Relaxed surfaces of MgSiO3 (Pnma)

Miller indices refer to the conventional cell with roughly a = 4.9 Å, b = 6.9 Å, c = 4.8 Å. A slab's termination, or an adsorbate's site, needn't be the most stable one. Unless it was free, the lattice is the bulk crystal's, which may come from another functional.

A (120) slab (16 Mg, 48 O and 16 Si atoms), relaxed in r2SCAN:
80
Lattice="4.7739 0 0 0 12.0399 0 0 0 25.2992" pbc="T T F"
O 4.543 0.965 6.841
O 0.804 6.967 6.97
O 3.932 9.253 7.443
Mg 4.697 11.122 7.418
Mg 0.076 5.221 7.626
O 2.906 4.965 7.652
Si 0.149 8.109 7.904
O 1.86 11.1 7.911
Si 4.697 2.057 7.953
O 0.855 3.408 8
Mg 2.361 6.799 8.267
O 3.224 2.547 8.53
O 1.421 8.743 8.715
Mg 2.395 0.707 8.968
Si 2.391 4.064 8.978
O 4.16 7.09 9.017
Si 2.341 10.141 9.195
O 0.507 1.251 9.316
O 3.816 11.206 9.352
O 1.318 5.513 9.468
O 3.774 4.674 10
O 1.366 11.039 10.347
Mg 4.682 2.911 10.533
O 1.852 3.253 10.547
Si 4.733 6.132 10.452
O 2.952 9.106 10.454
Si 4.723 0.075 10.614
O 3.282 1.121 10.816
Mg 0.061 9.356 10.917
O 0.892 7.534 11.067
O 3.328 6.719 11.394
O 0.897 1.099 11.715
Mg 2.438 4.906 11.689
Si 2.376 8.109 11.803
Si 2.341 2.091 11.949
O 4.246 11.05 11.904
O 0.47 5.236 11.98
Mg 2.295 11.336 12.218
O 3.749 3.137 12.256
O 1.436 9.524 12.502
O 3.823 8.76 12.797
O 1.362 3.106 13.043
Mg 4.682 6.948 13.081
O 2.857 1.007 13.319
Si 4.728 4.152 13.35
O 1.859 7.233 13.395
Si 4.763 10.174 13.497
Mg 0.051 1.338 13.61
O 3.284 5.145 13.585
O 0.941 11.565 13.905
O 3.279 10.75 14.232
Mg 2.448 8.927 14.382
O 0.895 5.122 14.483
Si 2.337 6.169 14.685
Si 2.346 0.111 14.848
O 4.239 2.99 14.752
Mg 2.295 3.332 14.766
O 0.565 9.177 14.845
O 3.753 7.244 14.952
O 1.387 1.57 15.3
O 3.705 0.73 15.831
O 1.429 7.077 15.947
O 2.894 4.992 15.984
Si 4.728 8.142 16.104
Si 0.004 2.179 16.321
Mg 0.008 5.536 16.332
O 1.773 11.193 16.282
O 3.808 9.54 16.585
O 0.837 3.696 16.769
Mg 4.748 11.484 17.032
O 3.242 2.836 17.299
Si 2.31 4.187 17.346
O 4.247 7.183 17.389
Si 2.536 10.174 17.395
O 0.519 1.279 17.647
Mg 2.463 1.022 17.673
Mg 2.31 7.161 17.881
O 1.545 9.03 17.856
O 3.191 11.317 18.329
O 2.156 5.278 18.458

A (111) slab (16 Mg, 48 O and 16 Si atoms), relaxed in r2SCAN with the first 29 atoms held:
80
Lattice="6.8651 0 0 3.3197 7.7053 0 0 0 26.5145" pbc="T T F"
O 3.768 6.405 11.122
Mg 5.164 2.453 11.321
O 8.688 4.824 11.254
Mg 1.631 2.407 11.414
O 6.514 6.089 11.758
O 1.948 0.519 12.163
O 6.685 3.549 12.164
Si 0.226 0.034 12.312
Si 3.658 0.034 12.312
O 3.951 4.224 12.461
O 8.688 7.254 12.462
O 4.122 1.684 12.867
Mg 9.005 5.366 13.211
Mg 5.472 5.32 13.304
O 1.948 2.949 13.371
O 6.868 1.368 13.503
O 3.951 6.654 13.669
Si 3.658 3.123 13.848
Si 7.091 3.123 13.848
O 6.685 7.298 14.028
O 7.313 4.877 14.194
O 5.369 3.297 14.326
Mg 1.844 0.926 14.393
Mg 5.176 0.88 14.486
O 3.194 4.561 14.829
O 3.365 2.022 15.236
O 8.813 6.697 15.235
Si 3.658 6.212 15.384
Si 7.091 6.212 15.384
O 4.308 6.534 6.958
Mg 1.838 0.592 7.209
O 8.649 5.543 7.207
O 6.372 4.571 7.323
O 6.848 7.459 7.481
O 7.229 1.829 7.57
Si 7.107 5.928 7.733
Mg 8.187 3.503 7.805
O 3.112 2.519 7.868
Si 3.11 6.234 7.907
Mg 4.823 3.731 8.121
O 9.612 7.525 8.828
O 3.363 5.035 9.036
Si 6.824 1.482 9.148
O 5.17 2.031 9.136
Si 3.454 1.688 9.295
O 1.868 0.914 9.366
O 7.211 5.802 9.424
O 7.439 3.192 9.743
Mg 5.507 6.887 10.228
O 5.286 4.456 10.311
Mg 8.703 6.843 10.411
O 3.285 2.919 10.479
O 3.935 0.498 10.594
Si 6.98 4.587 10.733
Si 3.58 4.652 10.767
O 6.688 1.118 10.951
O 7.417 2.69 15.529
O 5.366 5.683 15.493
O 0.826 0.117 15.863
Mg 5.783 3.793 16.161
Mg 2.064 3.854 16.248
O 6.837 7.599 16.607
O 5.603 1.45 16.743
O 7.364 5.031 16.798
Si 7.328 1.331 16.897
Si 3.746 1.628 16.963
O 3.222 5.711 17.089
O 4.155 3.389 17.194
O 1.987 2.092 17.259
Si 3.932 4.718 18.175
O 0.502 0.558 18.407
Mg 5.771 7.402 18.364
Mg 5.422 0.042 18.467
Si 7.056 5.022 18.478
O 5.399 5.395 18.477
O 3.745 1.276 18.656
O 7.265 3.532 18.938
O 7.579 6.365 19.135
Mg 2.134 2.654 19.181
O 3.091 4.303 19.424

A (140) slab (28 Mg, 84 O and 28 Si atoms), relaxed in r2SCAN:
140
Lattice="4.7739 0 0 0 20.9052 0 0 0 25.1804" pbc="T T F"
O 4.749 2.402 6.69
O 0.698 12.561 6.89
O 3.262 14.359 7.008
O 2.87 16.986 6.995
O 1.12 4.957 7.335
O 4.439 8.721 7.259
Mg 2.048 18.67 7.415
Si 0.101 3.703 7.548
Si 4.727 13.833 7.525
O 0.304 19.648 7.461
Mg 2.536 8.876 7.622
Mg 0.172 0.716 7.685
Mg 0.025 10.737 7.717
O 0.948 15.09 7.799
Si 2.512 15.693 7.796
O 3.364 4.304 7.942
O 2.85 10.85 8.002
Mg 2.344 12.715 8.126
O 1.581 7.248 8.165
O 2.023 0.838 8.288
Si 2.358 5.709 8.268
O 3.866 6.554 8.72
Si 0.077 8.031 8.77
O 0.984 17.692 8.811
O 4.175 13.212 8.919
Mg 2.514 2.613 8.973
O 1.023 9.603 9.035
Si 4.749 19.011 9.004
O 3.129 19.533 8.979
O 0.585 3.218 9.095
O 2.959 15.632 9.39
O 3.366 8.926 9.592
O 3.929 1.185 9.72
Si 2.423 10.46 9.718
Si 2.368 0.138 9.781
O 1.471 12.003 9.784
Mg 0.118 16.166 9.815
Mg 4.734 5.035 9.897
O 1.915 5.409 9.862
O 0.893 20.045 9.939
O 3.837 11.293 10.418
Mg 2.512 7.332 10.529
Si 0.029 12.805 10.468
O 4.184 17.991 10.546
Mg 2.231 18.369 10.541
O 3.379 3.5 10.595
O 0.531 7.671 10.553
O 0.939 14.379 10.583
O 1.524 1.443 10.697
Si 0.043 2.381 10.675
Mg 4.727 9.608 11.156
O 3.381 13.68 11.206
Si 2.392 15.105 11.217
O 3.819 5.806 11.427
O 1.906 10.065 11.382
O 1.466 16.664 11.378
O 2.877 20.308 11.38
O 0.938 3.716 11.486
Si 2.411 4.689 11.496
Mg 0.039 20.672 11.651
Mg 2.496 12.018 11.94
O 3.81 15.998 11.915
Si 4.727 17.534 12.147
O 4.289 1.672 12.212
Si 0.045 7.028 12.218
O 3.392 8.118 12.182
O 0.54 12.428 12.152
O 1.485 5.99 12.255
O 0.958 18.97 12.282
Mg 2.338 2.02 12.461
Mg 4.725 14.383 12.719
O 3.872 10.412 12.926
O 3.345 18.338 12.899
O 2.927 3.975 13.029
O 1.005 8.284 12.999
Si 2.432 9.374 12.962
O 1.903 14.731 12.968
Si 2.34 19.774 13.034
Mg 0.109 4.385 13.24
O 1.423 0.404 13.265
Mg 2.426 16.636 13.529
Si 0.024 11.714 13.684
O 3.325 12.687 13.694
O 4.293 6.337 13.799
O 1.432 10.597 13.754
O 0.49 17 13.801
O 3.853 20.644 13.803
Si 0.005 1.298 13.963
O 0.994 2.723 13.975
Mg 2.34 6.795 14.025
Si 2.43 14.022 14.506
O 3.911 14.959 14.484
O 3.326 2.024 14.598
O 2.918 8.731 14.628
O 0.992 12.902 14.585
Mg 4.618 18.939 14.639
O 1.797 19.317 14.634
Si 2.416 3.597 14.712
Mg 0.125 9.071 14.651
O 1.45 5.11 14.763
O 3.279 17.262 15.241
O 4.302 10.993 15.319
Mg 2.347 11.367 15.284
Mg 2.505 0.237 15.365
O 3.857 4.399 15.397
Si 4.755 16.264 15.399
Si 0.036 5.942 15.462
O 1.542 15.217 15.461
O 0.979 7.477 15.589
O 0.572 0.771 15.79
O 3.41 6.8 16.145
O 2.972 13.185 16.085
Mg 0.127 13.789 16.207
O 0.742 17.775 16.201
Si 2.362 18.296 16.177
O 1.788 3.191 16.261
Si 2.464 8.372 16.41
O 3.371 19.615 16.37
O 1.479 9.849 16.461
Si 4.745 10.694 16.912
O 4.41 15.564 16.892
O 3.968 9.155 17.015
Mg 4.731 3.688 17.055
O 0.463 5.552 17.178
O 0.978 12.099 17.238
Si 0.125 0.71 17.384
O 3.335 1.313 17.381
Mg 2.412 5.666 17.464
Mg 2.559 15.686 17.495
Mg 0.149 7.527 17.558
Si 2.488 12.7 17.632
Si 2.34 2.57 17.656
O 2.691 17.66 17.719
O 3.507 11.445 17.845
Mg 4.435 18.638 17.765
O 2.052 7.682 17.921
O 0.875 2.043 18.172
O 0.483 20.322 18.185
O 3.085 3.842 18.29
O 2.362 14.001 18.491

A (121) slab (20 Mg, 60 O and 20 Si atoms), relaxed in r2SCAN with the first 30 atoms held:
100
Lattice="6.8651 0 0 -0.2256 9.7304 0 0 0 26.1453" pbc="T T F"
O 1.823 2.487 11.148
O 3.768 4.029 11.522
O 6.685 0.99 11.609
O 0.406 5.88 11.584
O 3.897 8.729 11.688
O 6.514 3.528 12.025
O 3.951 1.537 12.104
O 3.139 6.377 12.128
O 6.642 8.229 12.191
O 1.948 0.04 12.565
Mg 1.619 7.528 12.896
Mg 4.951 7.454 12.969
Si 0.226 0.054 13.073
Si 3.658 0.054 13.073
O 1.823 4.411 13.061
Si 0.113 4.919 13.073
Si 3.545 4.919 13.073
O 5.267 5.427 13.084
Mg 5.472 2.31 13.25
Mg 2.14 2.384 13.176
O 5.369 0.068 13.58
O 0.448 1.609 13.955
O 3.951 3.461 14.017
O 3.139 8.301 14.042
O 0.577 6.31 14.12
O 3.194 1.109 14.458
O 0.406 8.848 14.536
O 6.685 3.958 14.561
O 3.323 5.81 14.623
O 5.267 7.351 14.997
O 3.241 6.662 7.121
O 6.496 8.531 7.104
O 3.377 1.335 7.27
O 6.706 3.21 7.252
Mg 1.408 7.509 7.273
O 1.989 4.442 7.488
Mg 5.199 7.12 7.777
Mg 1.869 2.406 7.89
O 0.139 6.119 7.932
Mg 4.923 2.599 8.007
Si 0.374 4.525 7.994
Si 3.239 5.348 8.099
O 4.781 4.873 8.2
O 1.695 9.245 8.185
O 5.359 0.513 8.345
Si -0.141 9.593 8.334
Si 3.562 0.124 8.381
O 3.847 8.321 9.124
O 0.652 1.349 9.193
O 3.156 3.217 9.222
O 0.385 4.049 9.631
O 2.87 5.942 9.612
O 6.53 8.683 9.751
O 3.359 0.842 9.894
O 5.335 2.504 10.112
Mg 5.331 4.699 10.43
Mg 5.193 0.174 10.476
O 5.219 6.731 10.529
Si 3.392 7.335 10.546
Mg 1.652 0.111 10.551
Si 0.133 2.481 10.642
Si 3.55 2.459 10.637
O 1.691 7.814 10.675
Mg 1.946 4.684 10.849
Si -0.032 7.354 10.79
Mg 5.145 5.154 15.296
Si 0.258 2.484 15.355
O 5.4 2.025 15.47
Si 0.093 7.358 15.503
Si 3.541 7.379 15.508
Si 3.698 2.503 15.6
O 1.872 3.107 15.616
Mg 5.439 9.727 15.594
Mg 1.76 5.139 15.716
Mg 1.897 9.664 15.669
O 1.756 7.334 16.033
O 3.732 8.996 16.252
O 0.56 1.155 16.394
O 4.22 3.897 16.534
O 6.706 5.789 16.514
O 3.935 6.621 16.924
O 3.244 1.518 17.021
O 6.438 8.489 16.952
Si 0.367 0.245 17.811
O 1.732 9.325 17.8
Si 3.529 9.714 17.765
O 2.31 4.965 17.946
O 5.396 0.593 17.96
Si 3.852 4.49 18.047
Mg 2.168 7.239 18.138
O 0.086 3.719 18.214
Si 6.717 5.313 18.151
Mg 5.222 7.432 18.255
Mg 1.892 2.718 18.368
O 5.102 5.397 18.657
Mg 5.682 2.329 18.872
O 0.384 6.628 18.893
O 3.714 8.503 18.875
O 0.595 1.307 19.041
O 3.85 3.176 19.025
